Relaxed surfaces of Cs3SI (Pnma)

Miller indices refer to the conventional cell with roughly a = 9.2 Å, b = 5.3 Å, c = 20.5 Å. A slab's termination, or an adsorbate's site, needn't be the most stable one. Unless it was free, the lattice is the bulk crystal's, which may come from another functional.

A (101) slab (24 Cs, 8 I and 8 S atoms), relaxed in r2SCAN:
40
Lattice="5.3533 0 0 0 22.3757 0 0 0 33.7835" pbc="T T F"
Cs 1.338 2.181 8.177
I 4.015 4.825 8.836
Cs 4.015 8.948 9.263
Cs 4.015 20.153 10.052
S 1.338 22.355 10.49
S 1.338 9.31 11.231
I 1.338 17.417 11.236
Cs 1.338 5.984 11.408
Cs 4.015 1.585 11.969
Cs 1.338 12.699 12.144
Cs 4.015 9.438 13.492
Cs 4.015 16.096 13.638
Cs 1.338 20.742 13.628
I 4.015 5.059 14.002
S 4.015 12.803 14.337
S 4.015 0.066 15.089
Cs 1.338 2.224 15.433
Cs 1.338 11.717 16.291
I 1.338 17.319 16.275
Cs 1.338 6.23 16.563
Cs 4.015 19.928 17.22
I 4.015 8.839 17.509
Cs 4.015 14.441 17.492
Cs 4.015 1.559 18.351
S 1.338 3.717 18.695
S 1.338 13.356 19.447
I 1.338 21.099 19.782
Cs 1.338 10.062 20.145
Cs 4.015 5.416 20.155
Cs 1.338 16.72 20.291
Cs 4.015 13.459 21.64
Cs 1.338 2.198 21.815
Cs 4.015 20.174 22.375
I 4.015 8.741 22.547
S 4.015 16.848 22.552
S 4.015 3.803 23.294
Cs 1.338 6.005 23.731
Cs 1.338 17.211 24.521
I 1.338 21.333 24.947
Cs 4.015 1.601 25.607

A (101) slab (24 Cs, 8 I and 8 S atoms), relaxed in r2SCAN:
40
Lattice="5.3533 0 0 0 22.3757 0 0 0 34.0436" pbc="T T F"
I 1.338 9.186 8.272
Cs 4.015 11.707 8.781
Cs 4.015 6.492 9.475
Cs 4.015 16.709 9.979
S 1.338 18.4 11.028
I 1.338 13.263 11.052
Cs 1.338 2.347 11.305
S 1.338 5.544 11.44
Cs 4.015 20.054 12.214
Cs 1.338 8.946 12.279
Cs 4.015 5.642 13.626
I 4.015 1.379 13.802
Cs 4.015 12.358 13.832
Cs 1.338 16.885 13.995
S 4.015 9.099 14.454
S 4.015 18.601 15.458
Cs 1.338 20.762 15.465
Cs 1.338 7.964 16.358
I 1.338 13.502 16.437
Cs 1.338 2.459 16.467
I 4.015 5.092 17.607
Cs 4.015 16.134 17.576
Cs 4.015 10.629 17.686
Cs 4.015 20.207 18.579
S 1.338 22.368 18.585
S 1.338 9.494 19.59
Cs 4.015 1.708 20.049
Cs 1.338 6.236 20.211
I 1.338 17.215 20.241
Cs 1.338 12.951 20.418
Cs 4.015 9.647 21.764
Cs 1.338 20.915 21.83
S 4.015 13.05 22.604
Cs 4.015 16.247 22.738
S 4.015 0.194 23.016
I 4.015 5.33 22.992
Cs 1.338 1.884 24.064
Cs 1.338 12.101 24.569
Cs 1.338 6.887 25.263
I 4.015 9.407 25.772

A (100) slab (24 Cs, 8 I and 8 S atoms), relaxed in r2SCAN:
40
Lattice="5.3533 0 0 0 20.3969 0 0 0 34.5019" pbc="T T F"
Cs 1.338 18.131 8.625
Cs 4.015 11.164 9.314
I 1.338 14.178 9.325
Cs 1.338 6.425 9.387
S 4.015 19.203 10.347
S 1.338 9.39 10.607
I 4.015 4.318 11.048
Cs 1.338 0.857 11.29
Cs 4.015 16.037 11.34
Cs 4.015 8.46 12.605
Cs 1.338 12.069 12.875
Cs 1.338 4.016 13.935
Cs 4.015 19.4 13.862
I 1.338 16.281 14.101
S 4.015 11.128 14.873
S 1.338 0.895 15.02
I 4.015 6.097 15.794
Cs 4.015 14.26 15.932
Cs 1.338 9.288 16.035
Cs 4.015 1.754 17.057
Cs 1.338 18.642 17.445
Cs 4.015 11.109 18.467
Cs 1.338 6.137 18.57
I 1.338 14.3 18.707
S 4.015 19.502 19.482
S 1.338 9.269 19.629
I 4.015 4.116 20.401
Cs 1.338 0.997 20.64
Cs 4.015 16.381 20.567
Cs 4.015 8.328 21.627
Cs 1.338 11.937 21.897
Cs 1.338 4.36 23.161
Cs 4.015 19.54 23.212
I 1.338 16.079 23.454
S 4.015 11.007 23.895
S 1.338 1.194 24.154
Cs 4.015 13.972 25.114
I 4.015 6.219 25.177
Cs 1.338 9.233 25.188
Cs 4.015 2.266 25.877

A (201) slab (36 Cs, 12 I and 12 S atoms), relaxed in r2SCAN with the first 38 atoms held:
60
Lattice="5.3533 0 0 0 41.8184 0 0 0 33.2289" pbc="T T F"
S 1.338 9.63 12.46
Cs 1.338 25.169 12.677
Cs 1.338 40.107 12.656
Cs 1.338 30.721 13.404
Cs 4.015 20.287 13.493
I 4.015 27.632 13.958
Cs 1.338 12.733 14.113
I 1.338 17.258 14.319
S 1.338 22.303 14.318
I 4.015 4.663 14.423
S 4.015 41.437 14.424
Cs 4.015 9.188 14.628
I 1.338 36.108 14.784
Cs 1.338 1.635 15.249
Cs 4.015 33.018 15.337
Cs 4.015 23.633 16.086
Cs 4.015 38.57 16.065
S 4.015 12.291 16.281
Cs 4.015 15.584 16.533
Cs 1.338 28.258 16.696
S 1.338 31.551 16.947
Cs 1.338 20.21 17.143
Cs 1.338 5.272 17.164
Cs 1.338 10.824 17.892
Cs 4.015 0.389 17.98
I 4.015 7.734 18.445
Cs 1.338 34.654 18.601
S 1.338 2.406 18.805
I 1.338 39.18 18.806
S 4.015 21.539 18.911
I 4.015 26.584 18.91
Cs 4.015 31.109 19.115
I 1.338 16.211 19.271
Cs 1.338 23.556 19.736
Cs 4.015 13.121 19.825
Cs 4.015 3.735 20.573
Cs 4.015 18.673 20.552
S 4.015 34.212 20.769
Cs 1.338 3.16 8.158
Cs 4.015 40.238 9.049
I 4.015 5.592 9.381
I 1.338 37.281 9.733
S 1.338 0.475 9.904
Cs 1.338 33.102 9.999
Cs 4.015 9.691 10.459
Cs 4.015 1.76 11.687
S 4.015 32.483 11.887
Cs 1.338 6.294 12.109
Cs 4.015 35.787 12.058
Cs 4.015 37.548 21.119
Cs 1.338 8.056 21.171
S 1.338 11.359 21.342
Cs 1.338 0.264 21.542
Cs 1.338 34.152 22.77
Cs 4.015 10.74 23.23
S 4.015 1.549 23.324
I 4.015 6.561 23.496
I 1.338 38.25 23.848
Cs 1.338 3.604 24.18
Cs 4.015 40.682 25.071

A (001) slab (12 Cs, 4 I and 4 S atoms), relaxed in r2SCAN with the first 10 atoms held:
20
Lattice="5.3533 0 0 0 9.1998 0 0 0 34.528" pbc="T T F"
Cs 4.015 9.061 12.568
Cs 1.338 3.404 13.446
S 1.338 7.043 13.476
S 4.015 2.156 15.231
Cs 4.015 5.795 15.262
Cs 1.338 0.139 16.14
Cs 4.015 3.126 18.388
I 1.338 5.935 18.397
I 1.338 1.335 20.509
Cs 4.015 7.726 20.517
Cs 1.338 1.535 8.22
I 4.015 8.156 8.415
I 4.015 3.265 10.305
Cs 1.338 6.122 10.284
Cs 1.338 4.918 22.803
Cs 4.015 1.291 23.474
S 4.015 6.919 23.803
S 1.338 2.517 25.23
Cs 1.338 8.304 25.5
Cs 4.015 4.279 26.268
